Relaxed structures from a DFT study of Hf on Al's site in AlN (P63mc)

They can include metastable forms and reference structures, such as a clean host or a free molecule. Learned potentials proposed many of the starting structures, and made any amorphous part.

A periodic cell (Al149HfN150, charge +1), relaxed in DD-r2SCAN (23.6% exact exchange):
300
Lattice="15.468 0 0 -7.734 13.3956 0 0 0 14.8518" pbc="T T T"
Al 0.008 1.791 0
Al 3.093 1.789 -0.001
Al 6.178 1.791 0
Al 9.244 1.849 0.004
Al 12.409 1.849 0.004
Al -1.538 4.479 0.002
Al 1.548 4.464 -0.001
Al 4.637 4.464 -0.001
Al 7.724 4.479 0.002
Al 10.827 4.481 -0.001
Al -3.096 7.145 -0.001
Al -0.008 7.129 0.002
Al 3.093 7.135 0
Al 6.194 7.129 0.002
Al 9.281 7.145 -0.001
Al -4.641 9.822 -0.001
Al -1.561 9.816 -0.001
Al 1.509 9.761 0.004
Al 4.676 9.761 0.004
Al 7.747 9.816 -0.001
Al -6.171 12.504 0.002
Al -3.111 12.504 0.002
Al -0.073 12.502 0.004
Al 6.259 12.502 0.004
N -0.003 1.785 1.89
N 3.093 1.787 1.89
N 6.188 1.785 1.89
N 9.281 1.788 1.89
N 12.373 1.788 1.89
N -1.546 4.466 1.892
N 1.547 4.465 1.89
N 4.639 4.465 1.89
N 7.732 4.466 1.892
N 10.827 4.465 1.891
N -3.094 7.144 1.89
N -0.001 7.143 1.892
N 3.093 7.147 1.89
N 6.186 7.143 1.892
N 9.279 7.144 1.89
N -4.641 9.824 1.89
N -1.547 9.824 1.891
N 1.544 9.824 1.89
N 4.642 9.824 1.89
N 7.733 9.824 1.891
N -6.187 12.504 1.892
N -3.096 12.504 1.892
N -0.002 12.501 1.89
N 6.187 12.501 1.89
N 3.093 12.503 1.958
Al 1.548 0.894 2.477
Al 4.638 0.894 2.477
Al 7.729 0.896 2.483
Al 10.827 0.93 2.517
Al 13.925 0.896 2.483
Al 0.001 3.573 2.477
Al 3.093 3.572 2.476
Al 6.184 3.573 2.477
Al 9.278 3.582 2.482
Al 12.376 3.582 2.482
Al 1.546 6.249 2.477
Al 4.64 6.249 2.477
Al -1.549 6.252 2.479
Al 7.734 6.252 2.479
Al 10.827 6.254 2.476
Al -3.097 8.929 2.476
Al -0.008 8.924 2.482
Al 3.093 8.926 2.483
Al 6.194 8.924 2.482
Al 9.282 8.929 2.476
Al -4.641 11.608 2.479
Al -1.557 11.607 2.482
Al 1.514 11.591 2.517
Al 4.671 11.591 2.517
Al 7.743 11.607 2.482
N 1.546 0.893 4.366
N 4.64 0.893 4.366
N 7.736 0.892 4.372
N 10.827 0.897 4.388
N 13.918 0.892 4.372
N -0.001 3.572 4.366
N 3.093 3.572 4.365
N 6.186 3.572 4.366
N 9.28 3.571 4.37
N 12.374 3.571 4.37
N -1.548 6.252 4.367
N 1.546 6.252 4.366
N 4.639 6.252 4.366
N 7.733 6.252 4.367
N 10.827 6.251 4.365
N -3.094 8.931 4.365
N 0.001 8.931 4.37
N 3.093 8.934 4.372
N 6.185 8.931 4.37
N 9.28 8.931 4.365
N -4.641 11.609 4.367
N -1.546 11.61 4.37
N 1.542 11.608 4.388
N 4.643 11.608 4.388
N 7.732 11.61 4.37
Al 0.002 1.788 4.952
Al 3.093 1.787 4.951
Al 6.184 1.788 4.952
Al 9.276 1.791 4.968
Al 12.378 1.791 4.968
Al -1.545 4.467 4.952
Al 1.547 4.465 4.951
Al 4.639 4.465 4.951
Al 7.731 4.467 4.952
Al 10.827 4.468 4.954
Al -3.095 7.145 4.951
Al -0.001 7.142 4.952
Al 3.093 7.141 4.952
Al 6.186 7.142 4.952
Al 9.281 7.145 4.951
Al -4.641 9.823 4.951
Al -1.55 9.822 4.954
Al 1.544 9.818 4.968
Al 4.641 9.818 4.968
Al 7.735 9.822 4.954
Al -6.186 12.504 4.952
Al -3.096 12.504 4.952
Al -0.007 12.504 4.968
Al 3.093 12.503 4.968
Al 6.192 12.504 4.968
N 0 1.787 6.841
N 3.093 1.787 6.841
N 6.186 1.787 6.841
N -1.547 4.465 6.841
N 1.546 4.465 6.841
N 4.639 4.465 6.841
N 7.732 4.465 6.841
N 10.827 4.466 6.842
N -3.094 7.145 6.84
N 0 7.144 6.841
N 3.093 7.144 6.841
N 6.186 7.144 6.841
N 9.28 7.145 6.84
N -4.641 9.823 6.84
N -1.548 9.823 6.842
N 7.734 9.823 6.842
N -6.188 12.503 6.841
N -3.095 12.503 6.841
N 9.281 1.786 6.856
N 12.373 1.786 6.856
N 1.546 9.825 6.856
N 4.64 9.825 6.856
N 0 12.502 6.856
N 3.093 12.503 6.858
N 6.186 12.502 6.856
Al 1.548 0.894 7.425
Al 4.638 0.894 7.425
Al 7.728 0.896 7.429
Al 10.827 0.893 7.441
Al 13.925 0.896 7.429
Al 0.001 3.573 7.425
Al 3.093 3.572 7.425
Al 6.185 3.573 7.425
Al 9.279 3.578 7.427
Al 12.374 3.578 7.427
Al 1.546 6.25 7.425
Al 4.64 6.25 7.425
Al -1.548 6.252 7.424
Al 7.734 6.252 7.424
Al 10.827 6.253 7.425
Al -3.096 8.93 7.425
Al -0.005 8.927 7.427
Al 3.093 8.925 7.429
Al 6.191 8.927 7.427
Al 9.282 8.93 7.425
Al -4.641 11.609 7.424
Al -1.553 11.607 7.427
Al 1.546 11.61 7.441
Al 4.639 11.61 7.441
Al 7.738 11.607 7.427
N 1.547 0.894 9.316
N 4.639 0.894 9.316
N 7.728 0.896 9.317
N 10.827 0.89 9.344
N 13.925 0.896 9.317
N 0 3.573 9.316
N 3.093 3.572 9.316
N 6.186 3.573 9.316
N 9.28 3.577 9.316
N 12.374 3.577 9.316
N -1.549 6.252 9.314
N 1.546 6.25 9.316
N 4.64 6.25 9.316
N 7.734 6.252 9.314
N 10.827 6.253 9.316
N -3.095 8.93 9.316
N -0.005 8.928 9.316
N 3.093 8.925 9.317
N 6.191 8.928 9.316
N 9.281 8.93 9.316
N -4.641 11.609 9.314
N -1.552 11.607 9.316
N 1.549 11.611 9.344
N 4.637 11.611 9.344
N 7.738 11.607 9.316
Al 0.005 1.79 9.9
Al 3.093 1.787 9.899
Al 6.181 1.79 9.9
Al 9.269 1.796 9.891
Al 12.385 1.796 9.891
Al -1.544 4.469 9.897
Al 1.547 4.465 9.899
Al 4.639 4.465 9.899
Al 7.73 4.469 9.897
Al 10.827 4.47 9.898
Al -3.095 7.145 9.898
Al -0.002 7.14 9.897
Al 3.093 7.138 9.9
Al 6.188 7.14 9.897
Al 9.28 7.145 9.898
Al -4.641 9.823 9.898
Al -1.551 9.821 9.898
Al 1.543 9.809 9.891
Al 4.643 9.809 9.891
Al 7.737 9.821 9.898
Al -6.184 12.504 9.897
Al -3.099 12.504 9.897
Al -0.015 12.508 9.891
Al 3.093 12.503 9.924
Al 6.201 12.508 9.891
N 0.003 1.788 11.793
N 3.093 1.788 11.791
N 6.183 1.788 11.793
N 9.265 1.8 11.781
N 12.389 1.8 11.781
N -1.542 4.469 11.787
N 1.547 4.465 11.791
N 4.638 4.465 11.791
N 7.728 4.469 11.787
N 10.827 4.467 11.791
N -3.094 7.144 11.79
N -0.001 7.138 11.787
N 3.093 7.14 11.793
N 6.187 7.138 11.787
N 9.28 7.144 11.79
N -4.641 9.824 11.79
N -1.549 9.823 11.791
N 1.542 9.804 11.781
N 4.644 9.804 11.781
N 7.735 9.823 11.791
N -6.182 12.505 11.787
N -3.1 12.505 11.787
N -0.02 12.509 11.781
N 6.206 12.509 11.781
N 3.093 12.503 11.877
Al 10.827 0.954 12.319
Al 1.494 11.579 12.319
Al 4.692 11.579 12.319
Al 1.55 0.894 12.374
Al 4.636 0.894 12.374
Al 7.725 0.898 12.368
Al 13.929 0.898 12.368
Al 0.002 3.575 12.374
Al 3.093 3.572 12.374
Al 6.184 3.575 12.374
Al 9.273 3.589 12.37
Al 12.38 3.589 12.37
Al 1.545 6.248 12.374
Al 4.641 6.248 12.374
Al -1.548 6.252 12.373
Al 7.734 6.252 12.373
Al 10.827 6.256 12.374
Al -3.098 8.928 12.374
Al -0.012 8.916 12.37
Al 3.093 8.921 12.368
Al 6.198 8.916 12.37
Al 9.284 8.928 12.374
Al -4.641 11.609 12.373
Al -1.566 11.607 12.37
Al 7.751 11.607 12.37
N 10.827 1.043 14.22
N 1.416 11.535 14.22
N 4.769 11.535 14.22
N 1.547 0.893 14.267
N 4.639 0.893 14.267
N 7.738 0.89 14.268
N 13.915 0.89 14.268
N -0.001 3.573 14.267
N 3.093 3.572 14.266
N 6.186 3.573 14.267
N 9.269 3.604 14.262
N 12.384 3.604 14.262
N -1.55 6.253 14.264
N 1.545 6.251 14.267
N 4.64 6.251 14.267
N 7.736 6.253 14.264
N 10.827 6.257 14.265
N -3.1 8.928 14.265
N -0.023 8.905 14.262
N 3.093 8.936 14.268
N 6.209 8.905 14.262
N 9.285 8.928 14.265
N -4.641 11.607 14.264
N -1.581 11.603 14.262
N 7.766 11.603 14.262
Hf 3.093 12.503 14.772

A periodic cell (Al149HfN150, net moment 1 μB), relaxed in DD-r2SCAN (23.6% exact exchange):
300
Lattice="15.468 0 0 -7.734 13.3956 0 0 0 14.8518" pbc="T T T"
Al -0.001 1.782 0.002
Al 3.096 1.782 0.002
Al 12.371 1.782 0.002
Al -1.553 4.454 0
Al 1.552 4.454 0
Al 4.642 4.462 0
Al 10.825 4.462 0
Al -6.186 12.503 0.002
Al -3.087 12.507 0.014
Al 3.086 12.507 0.014
Al 6.185 12.503 0.002
N -1.741 9.883 1.774
N 1.74 9.883 1.774
N -0.001 12.559 1.848
N -0.001 1.779 1.892
N 3.097 1.778 1.892
N 6.183 1.8 1.89
N 9.283 1.8 1.89
N 12.37 1.778 1.892
N -1.561 4.434 1.89
N 1.56 4.434 1.89
N 4.641 4.464 1.891
N 7.733 4.468 1.89
N 10.826 4.464 1.891
N -0.001 7.008 1.87
N -3.097 7.138 1.889
N 3.096 7.138 1.889
N 6.189 7.144 1.891
N 9.278 7.144 1.891
N -4.685 9.826 1.884
N 4.684 9.826 1.884
N 7.733 9.825 1.889
N -6.186 12.503 1.892
N -3.079 12.509 1.905
N 3.078 12.509 1.905
N 6.185 12.503 1.892
Hf -0.001 9.062 2.394
Al 1.549 0.89 2.476
Al 4.646 0.891 2.479
Al 7.733 0.915 2.469
Al 10.821 0.891 2.479
Al 13.918 0.89 2.476
Al -0.001 3.562 2.475
Al 3.103 3.557 2.478
Al 6.187 3.576 2.476
Al 9.279 3.576 2.476
Al 12.363 3.557 2.478
Al -1.566 6.206 2.481
Al 1.564 6.206 2.481
Al 4.646 6.246 2.475
Al 7.733 6.249 2.475
Al 10.821 6.246 2.475
Al -3.169 8.926 2.466
Al 3.167 8.926 2.466
Al 6.204 8.929 2.478
Al 9.262 8.929 2.478
Al -4.631 11.614 2.474
Al -1.496 11.611 2.507
Al 1.495 11.611 2.507
Al 4.63 11.614 2.474
Al 7.733 11.611 2.473
N 1.546 0.893 4.368
N 4.638 0.9 4.372
N 7.733 0.896 4.366
N 10.829 0.9 4.372
N 13.92 0.893 4.368
N -0.001 3.57 4.368
N 3.096 3.57 4.369
N 6.187 3.576 4.368
N 9.279 3.576 4.368
N 12.371 3.57 4.369
N -1.551 6.241 4.372
N 1.55 6.241 4.372
N 4.639 6.253 4.367
N 7.733 6.252 4.366
N 10.828 6.253 4.367
N -3.09 8.935 4.36
N 3.089 8.935 4.36
N 6.188 8.93 4.369
N 9.279 8.93 4.369
N -4.643 11.61 4.369
N -1.563 11.627 4.408
N 1.561 11.627 4.408
N 4.642 11.61 4.369
N 7.733 11.609 4.365
N -0.001 8.9 4.477
Al -6.19 12.502 4.949
Al 6.188 12.502 4.949
Al -0.001 1.783 4.951
Al 3.092 1.786 4.953
Al 6.187 1.788 4.951
Al 9.28 1.788 4.951
Al 12.374 1.786 4.953
Al -1.551 4.455 4.956
Al 1.549 4.455 4.956
Al 4.64 4.466 4.952
Al 7.733 4.467 4.951
Al 10.826 4.466 4.952
Al -3.093 7.146 4.953
Al -0.001 7.105 4.986
Al 3.091 7.146 4.953
Al 6.187 7.144 4.951
Al 9.279 7.144 4.951
Al -4.643 9.827 4.953
Al -1.557 9.844 4.986
Al 1.555 9.844 4.986
Al 4.642 9.827 4.953
Al 7.733 9.825 4.953
Al -3.105 12.514 4.962
Al -0.001 12.507 4.966
Al 3.104 12.514 4.962
N -0.001 1.785 6.843
N 3.091 1.787 6.844
N 6.186 1.789 6.842
N 9.281 1.789 6.842
N 12.376 1.787 6.844
N -1.548 4.462 6.846
N 1.547 4.462 6.846
N 4.639 4.466 6.842
N 7.733 4.467 6.841
N 10.828 4.466 6.842
N -3.093 7.146 6.846
N 3.091 7.146 6.846
N 6.187 7.144 6.841
N 9.28 7.144 6.841
N -4.641 9.823 6.844
N 4.64 9.823 6.844
N 7.733 9.825 6.842
N -6.19 12.503 6.841
N 6.189 12.503 6.841
N -0.001 7.128 6.869
N -1.555 9.826 6.868
N 1.553 9.826 6.868
N -3.102 12.508 6.854
N -0.001 12.506 6.858
N 3.1 12.508 6.854
Al 1.546 0.892 7.427
Al 4.638 0.898 7.428
Al 7.733 0.899 7.428
Al 10.829 0.898 7.428
Al 13.921 0.892 7.427
Al -0.001 3.569 7.429
Al 3.094 3.571 7.428
Al 6.187 3.574 7.425
Al 9.28 3.574 7.425
Al 12.372 3.571 7.428
Al -1.551 6.244 7.439
Al 1.55 6.244 7.439
Al 4.641 6.251 7.425
Al 7.733 6.251 7.425
Al 10.826 6.251 7.425
Al -3.099 8.93 7.438
Al -0.001 8.926 7.428
Al 3.097 8.93 7.438
Al 6.188 8.93 7.424
Al 9.279 8.93 7.424
Al -4.645 11.611 7.427
Al -1.552 11.616 7.434
Al 1.551 11.616 7.434
Al 4.644 11.611 7.427
Al 7.733 11.611 7.426
N 1.546 0.893 9.318
N 4.639 0.897 9.316
N 7.733 0.9 9.316
N 10.828 0.897 9.316
N 13.921 0.893 9.318
N -0.001 3.57 9.319
N 3.094 3.572 9.318
N 6.187 3.575 9.315
N 9.28 3.575 9.315
N 12.373 3.572 9.318
N -1.548 6.248 9.327
N 1.547 6.248 9.327
N 4.642 6.25 9.314
N 7.733 6.252 9.315
N 10.825 6.25 9.314
N -3.097 8.929 9.328
N -0.001 8.928 9.324
N 3.095 8.929 9.328
N 6.188 8.929 9.314
N 9.278 8.929 9.314
N -4.645 11.61 9.315
N -1.55 11.61 9.325
N 1.548 11.61 9.325
N 4.644 11.61 9.315
N 7.733 11.61 9.317
Al -0.001 1.784 9.903
Al 3.092 1.786 9.902
Al 6.185 1.789 9.899
Al 9.282 1.789 9.899
Al 12.374 1.786 9.902
Al -1.548 4.46 9.904
Al 1.547 4.46 9.904
Al 4.641 4.465 9.9
Al 7.733 4.466 9.9
Al 10.826 4.465 9.9
Al -3.098 7.139 9.9
Al -0.001 7.144 9.908
Al 3.097 7.139 9.9
Al 6.187 7.144 9.899
Al 9.279 7.144 9.899
Al -4.647 9.827 9.898
Al -1.546 9.823 9.905
Al 1.545 9.823 9.905
Al 4.646 9.827 9.898
Al 7.733 9.824 9.898
Al -6.189 12.503 9.903
Al -3.1 12.506 9.896
Al -0.001 12.509 9.893
Al 3.098 12.506 9.896
Al 6.188 12.503 9.903
N -0.001 1.784 11.794
N 3.092 1.785 11.792
N 6.183 1.789 11.787
N 9.284 1.789 11.787
N 12.375 1.785 11.792
N -1.547 4.46 11.793
N 1.546 4.46 11.793
N 4.64 4.464 11.79
N 7.733 4.466 11.79
N 10.827 4.464 11.79
N -3.099 7.136 11.785
N -0.001 7.146 11.807
N 3.097 7.136 11.785
N 6.187 7.144 11.789
N 9.279 7.144 11.789
N -4.65 9.828 11.784
N -1.546 9.82 11.806
N 1.545 9.82 11.806
N 4.648 9.828 11.784
N 7.733 9.825 11.788
N -6.189 12.503 11.794
N -3.101 12.507 11.782
N -0.001 12.512 11.777
N 3.1 12.507 11.782
N 6.187 12.503 11.794
Al 1.546 0.893 12.378
Al 4.639 0.894 12.376
Al 7.733 0.903 12.366
Al 10.827 0.894 12.376
Al 13.92 0.893 12.378
Al -0.001 3.569 12.378
Al 3.095 3.569 12.376
Al 6.187 3.573 12.375
Al 9.28 3.573 12.375
Al 12.371 3.569 12.376
Al -1.554 6.245 12.37
Al 1.553 6.245 12.37
Al 4.644 6.248 12.375
Al 10.823 6.248 12.375
Al 7.733 6.251 12.374
Al -3.111 8.923 12.352
Al -0.001 8.928 12.393
Al 3.11 8.923 12.352
Al 6.19 8.93 12.372
Al 9.276 8.93 12.372
Al -4.641 11.612 12.377
Al -1.549 11.625 12.353
Al 1.548 11.625 12.353
Al 4.639 11.612 12.377
Al 7.733 11.61 12.377
N 7.733 0.91 14.249
N -3.127 8.915 14.23
N 3.126 8.915 14.23
N -1.549 11.631 14.232
N 1.547 11.631 14.232
N 1.547 0.893 14.269
N 4.641 0.894 14.267
N 10.825 0.894 14.267
N 13.92 0.893 14.269
N -0.001 3.57 14.27
N 3.097 3.568 14.266
N 6.187 3.575 14.265
N 9.28 3.575 14.265
N 12.369 3.568 14.266
N -1.558 6.241 14.259
N 1.557 6.241 14.259
N 4.645 6.247 14.266
N 10.822 6.247 14.266
N 7.733 6.25 14.265
N -0.001 8.933 14.332
N 6.194 8.928 14.261
N 9.272 8.928 14.261
N -4.636 11.611 14.27
N 4.635 11.611 14.27
N 7.733 11.61 14.269
Al 6.187 1.79 14.85
Al 9.279 1.79 14.85
Al -3.101 7.141 14.844
Al -0.001 7.098 14.835
Al 3.1 7.141 14.844
Al 6.189 7.144 14.849
Al 9.277 7.144 14.849
Al -4.656 9.824 14.845
Al -1.611 9.849 14.767
Al 1.61 9.849 14.767
Al 4.655 9.824 14.845
Al -0.001 12.522 14.828
Al 7.733 4.465 14.85
Al 7.733 9.824 14.85

A periodic cell (Al149HfN150, charge -1, net moment 2 μB), relaxed in DD-r2SCAN (23.6% exact exchange):
300
Lattice="15.468 0 0 -7.734 13.3956 0 0 0 14.8518" pbc="T T T"
Al 12.354 1.714 0.001
Al 3.108 1.787 0.002
Al 6.179 1.789 0.003
Al 9.235 1.812 0.006
Al 0.083 1.875 0.016
Al 1.565 4.489 0.008
Al 4.644 4.463 0.003
Al 7.727 4.471 0.003
Al 10.824 4.457 0.003
Al -3.094 7.14 0
Al -0.001 7.144 -0.001
Al 3.082 7.116 0.008
Al 6.193 7.131 0.002
Al 9.287 7.13 0.003
Al 4.605 9.707 0.016
Al -1.543 9.825 0
Al 7.758 9.798 -0.001
Al -6.154 12.494 -0.001
Al -3.078 12.504 0.003
Al 0.006 12.509 0.003
Al 3.145 12.556 0.001
N 0.012 1.799 1.905
N 3.096 1.788 1.895
N 6.181 1.79 1.896
N 9.265 1.795 1.902
N 12.362 1.808 1.917
N -1.545 4.469 1.894
N 1.553 4.47 1.901
N 4.64 4.465 1.895
N 7.728 4.468 1.896
N 10.819 4.472 1.898
N -3.095 7.145 1.893
N 0 7.144 1.893
N 3.092 7.136 1.901
N 6.186 7.141 1.895
N 9.279 7.142 1.895
N -4.64 9.823 1.892
N -1.549 9.824 1.893
N 1.544 9.82 1.894
N 4.635 9.806 1.905
N 7.736 9.816 1.893
N -6.18 12.504 1.893
N -3.093 12.505 1.895
N -0.011 12.506 1.898
N 3.068 12.502 1.917
N 6.188 12.502 1.963
Al 1.547 0.892 2.48
Al 4.639 0.893 2.479
Al 7.729 0.894 2.479
Al 10.825 0.894 2.472
Al 13.906 0.9 2.475
Al 0 3.58 2.484
Al 3.095 3.573 2.48
Al 6.186 3.573 2.479
Al 9.277 3.576 2.479
Al 12.37 3.58 2.474
Al 4.64 6.25 2.48
Al -1.547 6.252 2.472
Al 1.544 6.252 2.483
Al 7.733 6.252 2.479
Al 10.826 6.253 2.477
Al -3.094 8.93 2.474
Al -0.001 8.93 2.472
Al 3.086 8.926 2.484
Al 6.188 8.93 2.48
Al 9.281 8.929 2.476
Al -4.639 11.609 2.476
Al -1.549 11.61 2.477
Al 1.537 11.609 2.474
Al 4.627 11.619 2.475
Al 7.734 11.609 2.469
N 1.548 0.893 4.373
N 4.639 0.893 4.369
N 7.728 0.893 4.37
N 10.822 0.896 4.373
N 13.922 0.904 4.375
N 0.001 3.578 4.374
N 3.094 3.573 4.37
N 6.186 3.573 4.37
N 9.277 3.577 4.37
N 12.372 3.583 4.372
N -1.548 6.255 4.365
N 1.544 6.252 4.373
N 4.64 6.25 4.37
N 7.733 6.252 4.369
N 10.827 6.255 4.368
N -3.094 8.93 4.366
N -0.004 8.929 4.365
N 3.089 8.926 4.374
N 6.188 8.929 4.373
N 9.282 8.929 4.368
N -4.639 11.609 4.368
N -1.551 11.608 4.368
N 1.536 11.606 4.372
N 4.631 11.603 4.375
N 7.743 11.604 4.372
Al 9.278 1.788 4.946
Al 12.373 1.791 4.944
Al -1.549 4.47 4.95
Al 10.826 4.469 4.949
Al -4.64 9.823 4.949
Al 1.542 9.823 4.95
Al -0.004 12.502 4.949
Al 3.088 12.501 4.944
Al 6.186 12.503 4.929
Al -0.002 1.788 4.951
Al 3.093 1.786 4.951
Al 6.185 1.787 4.952
Al 1.547 4.467 4.953
Al 4.64 4.465 4.953
Al 7.732 4.466 4.952
Al -3.094 7.145 4.95
Al -0.003 7.146 4.952
Al 3.092 7.143 4.953
Al 6.187 7.144 4.951
Al 9.281 7.145 4.951
Al -1.548 9.823 4.95
Al 4.637 9.824 4.951
Al 7.736 9.825 4.952
Al -6.188 12.5 4.952
Al -3.094 12.502 4.951
N 0 1.787 6.844
N 3.096 1.787 6.84
N 6.185 1.787 6.842
N 9.275 1.789 6.836
N 12.375 1.788 6.839
N -1.546 4.47 6.838
N 1.548 4.466 6.842
N 4.64 4.465 6.843
N 7.732 4.466 6.842
N 10.824 4.468 6.839
N -3.094 7.145 6.842
N -0.002 7.145 6.843
N 3.093 7.142 6.842
N 6.187 7.141 6.84
N 9.28 7.144 6.841
N -4.639 9.822 6.84
N -1.547 9.823 6.842
N 1.543 9.821 6.838
N 4.639 9.822 6.844
N 7.736 9.823 6.843
N -6.186 12.501 6.843
N -3.093 12.503 6.841
N -0.004 12.503 6.839
N 3.092 12.501 6.839
N 6.188 12.502 6.832
Al 1.549 0.894 7.42
Al 4.64 0.893 7.426
Al 7.733 0.893 7.424
Al 10.824 0.895 7.412
Al 13.92 0.888 7.423
Al -0.002 3.575 7.422
Al 3.093 3.572 7.426
Al 6.187 3.572 7.427
Al 9.28 3.573 7.424
Al 12.374 3.576 7.418
Al -1.547 6.252 7.429
Al 1.545 6.252 7.426
Al 4.64 6.251 7.426
Al 7.734 6.251 7.426
Al 10.828 6.251 7.426
Al -3.093 8.93 7.427
Al -0.001 8.93 7.429
Al 3.09 8.93 7.422
Al 6.187 8.928 7.42
Al 9.282 8.93 7.424
Al -4.639 11.608 7.424
Al -1.547 11.609 7.426
Al 1.543 11.608 7.418
Al 4.644 11.613 7.423
Al 7.73 11.611 7.424
N 1.553 0.894 9.304
N 4.641 0.893 9.315
N 7.731 0.892 9.311
N 10.821 0.897 9.295
N 13.921 0.886 9.321
N -0.001 3.579 9.307
N 3.094 3.573 9.315
N 6.187 3.572 9.316
N 9.28 3.575 9.311
N 12.374 3.58 9.302
N -1.547 6.252 9.319
N 1.545 6.252 9.315
N 4.64 6.25 9.315
N 7.734 6.251 9.315
N 10.829 6.251 9.315
N -3.092 8.929 9.318
N -0.001 8.93 9.319
N 3.087 8.928 9.307
N 6.19 8.924 9.304
N 9.286 8.927 9.312
N -4.635 11.606 9.312
N -1.546 11.608 9.315
N 1.54 11.606 9.302
N 4.646 11.613 9.321
N 7.735 11.609 9.321
Al 0.006 1.791 9.886
Al 3.094 1.787 9.901
Al 6.188 1.785 9.902
Al 9.279 1.787 9.898
Al 12.364 1.792 9.882
Al -1.549 4.463 9.905
Al 1.546 4.466 9.899
Al 4.64 4.465 9.902
Al 7.735 4.464 9.902
Al 10.828 4.463 9.902
Al -3.094 7.143 9.904
Al 0 7.144 9.905
Al 3.093 7.144 9.899
Al 6.187 7.143 9.901
Al 9.282 7.142 9.901
Al -4.639 9.822 9.903
Al -1.546 9.824 9.904
Al 1.547 9.826 9.905
Al 4.639 9.815 9.886
Al 7.735 9.815 9.891
Al -6.179 12.506 9.891
Al -3.091 12.502 9.901
Al 0.002 12.502 9.902
Al 3.083 12.508 9.882
Al 6.192 12.499 9.931
N 0.017 1.8 11.756
N 3.098 1.789 11.79
N 6.186 1.788 11.789
N 9.274 1.79 11.778
N 12.352 1.811 11.752
N -1.548 4.463 11.796
N 1.552 4.469 11.785
N 4.641 4.465 11.791
N 7.732 4.465 11.789
N 10.824 4.467 11.79
N -3.093 7.143 11.794
N -0.001 7.144 11.795
N 3.093 7.138 11.785
N 6.187 7.139 11.79
N 9.283 7.137 11.789
N -4.638 9.822 11.793
N -1.546 9.824 11.794
N 1.547 9.825 11.796
N 4.637 9.802 11.756
N 7.74 9.798 11.774
N -6.163 12.509 11.774
N -3.086 12.504 11.789
N -0.003 12.504 11.79
N 3.061 12.509 11.752
N 6.212 12.488 11.856
Al 13.897 0.951 12.347
Al 4.578 11.601 12.347
Al 1.543 0.897 12.371
Al 4.642 0.894 12.376
Al 7.737 0.896 12.377
Al 10.836 0.888 12.383
Al 0.005 3.574 12.379
Al 3.094 3.573 12.376
Al 6.188 3.572 12.376
Al 9.28 3.567 12.377
Al 12.367 3.569 12.394
Al -1.547 6.248 12.383
Al 7.734 6.249 12.376
Al 10.828 6.246 12.381
Al 1.548 6.251 12.376
Al 4.639 6.25 12.376
Al -3.091 8.929 12.38
Al 0.003 8.932 12.383
Al 3.094 8.924 12.379
Al 6.182 8.931 12.371
Al 9.285 8.919 12.379
Al -4.628 11.611 12.379
Al -1.542 11.611 12.381
Al 1.545 11.617 12.394
Al 7.788 11.578 12.358
N 10.724 0.953 14.244
N 14.036 1.191 14.182
N 4.439 11.361 14.182
N 7.874 11.529 14.22
N 1.574 0.897 14.267
N 4.644 0.893 14.267
N 7.705 0.9 14.269
N 0.04 3.637 14.267
N 3.101 3.575 14.271
N 6.184 3.574 14.269
N 9.261 3.593 14.269
N 12.355 3.57 14.279
N 4.641 6.243 14.271
N 7.735 6.248 14.267
N 10.83 6.246 14.27
N -1.549 6.25 14.271
N 1.545 6.252 14.266
N -3.088 8.927 14.27
N -0.001 8.932 14.271
N 3.057 8.862 14.267
N 6.197 8.905 14.267
N 9.301 8.9 14.267
N -4.604 11.607 14.267
N -1.541 11.61 14.27
N 1.539 11.627 14.279
Hf 6.017 12.6 14.629
Al -1.554 4.451 14.848
Al -4.636 9.821 14.849
Al 1.555 9.837 14.848
